Relaxed structures from a DFT study of an adlayer of EtCp on Mo(110)

They can include metastable forms and reference structures, such as a clean host or a free molecule. Learned potentials proposed many of the starting structures, and made any amorphous part.

A slab (C56H72Mo100), relaxed in rev-vdW-DF2 with the first 50 atoms held:
228
Lattice="13.6343 0 0 -4.5448 12.8545 0 0 0 27.5" pbc="T T F"
Mo 0 0 6
Mo 2.727 0 6
Mo 5.454 0 6
Mo 8.181 0 6
Mo 10.907 0 6
Mo -0.909 2.571 6
Mo 1.818 2.571 6
Mo 4.545 2.571 6
Mo 7.272 2.571 6
Mo 9.998 2.571 6
Mo -1.818 5.142 6
Mo 0.909 5.142 6
Mo 3.636 5.142 6
Mo 6.363 5.142 6
Mo 9.089 5.142 6
Mo -2.727 7.713 6
Mo 0 7.713 6
Mo 2.727 7.713 6
Mo 5.454 7.713 6
Mo 8.181 7.713 6
Mo -3.636 10.284 6
Mo -0.909 10.284 6
Mo 1.818 10.284 6
Mo 4.545 10.284 6
Mo 7.272 10.284 6
Mo 0.909 1.286 8.226
Mo 3.636 1.286 8.226
Mo 6.363 1.286 8.226
Mo 9.089 1.286 8.226
Mo 11.816 1.286 8.226
Mo 0 3.856 8.226
Mo 2.727 3.856 8.226
Mo 5.454 3.856 8.226
Mo 8.181 3.856 8.226
Mo 10.907 3.856 8.226
Mo -0.909 6.427 8.226
Mo 1.818 6.427 8.226
Mo 4.545 6.427 8.226
Mo 7.272 6.427 8.226
Mo 9.999 6.427 8.226
Mo -1.818 8.998 8.226
Mo 0.909 8.998 8.226
Mo 3.636 8.998 8.226
Mo 6.363 8.998 8.226
Mo 9.089 8.998 8.226
Mo -2.727 11.569 8.226
Mo 0 11.569 8.226
Mo 2.727 11.569 8.226
Mo 5.454 11.569 8.226
Mo 8.181 11.569 8.226
Mo 1.829 2.542 10.416
Mo 7.282 2.571 10.412
Mo 10.048 2.619 10.387
Mo -1.819 5.145 10.45
Mo 0.949 5.114 10.438
Mo 3.662 5.126 10.424
Mo -0.009 7.705 10.393
Mo 8.173 7.716 10.402
Mo 10.885 7.726 10.419
Mo 2.718 0.001 10.469
Mo 8.191 0.019 10.466
Mo -0.903 2.559 10.508
Mo 4.568 2.56 10.465
Mo 6.34 5.125 10.464
Mo 9.102 5.147 10.474
Mo 2.734 7.707 10.469
Mo 5.46 7.723 10.461
Mo -0.919 10.294 10.47
Mo 1.847 10.337 10.472
Mo 4.518 10.299 10.473
Mo 7.256 10.297 10.456
Mo 9.985 10.308 10.474
Mo 0.918 12.849 10.493
Mo 6.382 12.841 10.454
Mo 9.094 12.824 10.492
Mo 9.162 1.326 12.44
Mo 0.017 3.883 12.543
Mo 8.231 3.856 12.537
Mo -0.927 6.375 12.483
Mo 0.858 8.916 12.549
Mo 9.11 8.984 12.532
Mo 11.824 1.268 12.598
Mo 2.753 3.839 12.643
Mo 5.545 3.822 12.6
Mo 1.791 6.404 12.556
Mo 10.004 6.428 12.591
Mo -1.798 8.954 12.573
Mo 6.275 8.957 12.629
Mo 3.638 1.24 12.65
Mo 6.433 1.21 12.671
Mo 4.49 6.412 12.711
Mo 7.314 6.43 12.704
Mo 3.631 8.979 12.665
Mo -2.8 11.525 12.746
Mo 5.369 11.525 12.667
Mo 8.089 11.538 12.678
Mo -0.069 11.555 12.671
Mo 0.959 1.261 12.809
Mo 10.969 3.91 13.07
Mo 2.215 11.005 14.042
C 8.15 0.786 14.302
C 1.206 3.202 14.442
C 0.895 7.802 14.369
C -0.292 8.751 14.422
C 9.17 10.319 14.43
C 5.811 5.633 14.472
C 5.231 7.925 14.531
H 9.159 9.148 14.464
C 6.746 7.798 14.582
C 4.175 12.26 14.629
C 6.721 0.505 14.696
C 2.62 1.382 14.72
H 5.987 1.362 14.74
C 3.435 2.619 14.711
H 0.353 3.847 14.737
C 2.538 3.762 14.747
C 9.465 3.809 14.713
C 2.081 8.699 14.669
H 5.296 12.149 14.719
H 8.354 3.699 14.752
C 7.081 6.364 14.779
C 4.672 6.558 14.827
H -1.24 8.354 14.837
C 1.178 1.759 14.882
H 5.741 4.603 14.879
C 10.158 5.081 14.882
H 0.884 6.84 14.909
H -2.256 10.176 14.866
H 8.511 1.592 14.963
C 10.436 2.769 15.022
H 9.67 6.067 14.951
H 2.954 8.144 15.003
C 0.241 10.051 15.003
H 4.789 8.749 15.108
C -3.177 10.737 15.054
H 2.982 0.485 15.232
H 10.28 1.705 15.166
H 4.428 2.66 15.162
H 7.329 8.518 15.164
H 7.081 10.652 15.246
C 11.485 4.813 15.346
C 11.649 3.411 15.355
H 2.683 4.644 15.357
C 8.151 10.829 15.351
H 7.718 6.033 15.605
C 1.563 9.75 15.582
H -0.447 10.698 15.554
H 12.532 2.894 15.698
H -0.192 5.536 15.846
C 3.426 11.777 15.783
C 2.189 12.491 15.843
H -1.466 6.781 15.867
C -1.246 5.731 16.103
H 13.122 1.322 16.206
C 0.58 1.456 16.244
C 4.038 6.316 16.193
H 2.99 6.664 16.233
C -3.453 11.236 16.347
H 6.825 3.572 16.4
H 4.02 5.234 16.383
H 0.949 0.475 16.535
H 3.807 11.086 16.532
C 8.777 11.339 16.484
H 5.075 0.638 16.701
H 10.38 8.537 16.705
C 1.189 12.646 16.958
H 0.684 3.487 17.109
H 2.915 9.194 17.144
C 1.867 9.53 17.053
H 0.528 11.772 17.055
H -1.788 12.344 17.142
H 1.079 7.486 17.189
H 7.898 7.624 17.171
C 0.986 2.454 17.337
H 4.306 3.102 17.289
H 4.94 8.022 17.26
C 6.485 3.568 17.437
H 5.838 6.486 17.398
C 4.834 6.929 17.351
C -2.433 11.489 17.422
H 8.258 11.733 17.358
H 2.079 2.459 17.474
H 9.189 3.806 17.545
H -1.756 10.616 17.46
C -1.453 5.487 17.609
H -0.108 8.75 17.571
C 9.989 8.177 17.657
C 0.951 8.467 17.672
H 1.789 10.443 17.65
C 5.184 3.317 17.898
H -1.254 4.436 17.864
H 11.153 5.733 17.903
C 8.713 7.694 17.888
H 6.999 1.018 18.239
H -0.776 6.121 18.198
C 6.407 0.094 18.303
H 0.531 2.178 18.301
H 4.337 6.708 18.308
C 8.775 4.074 18.534
C 7.325 3.762 18.564
H 8.916 5.188 18.607
H 2.529 12.131 18.618
H 1.169 8.342 18.743
C -3.015 11.729 18.814
H -3.653 12.625 18.838
C 10.71 8.146 18.912
H 5.65 0.244 19.086
H -1.895 8.47 19.063
H -3.614 10.865 19.138
C 5.195 3.359 19.333
C 8.607 7.348 19.289
H 7.027 5.93 19.503
H -2.208 11.877 19.546
H 9.554 2.329 19.593
H 10.655 3.736 19.585
C 9.602 3.428 19.65
C 6.492 3.625 19.744
H 6.541 7.591 19.704
C 9.872 7.626 19.891
H 4.331 3.201 19.977
C 7.365 6.896 19.957
H 9.233 3.726 20.642
H 6.837 3.708 20.772
H 10.12 7.486 20.941
C 7.455 6.717 21.469
H 8.236 5.988 21.736
H 6.502 6.348 21.873
H 7.697 7.664 21.973
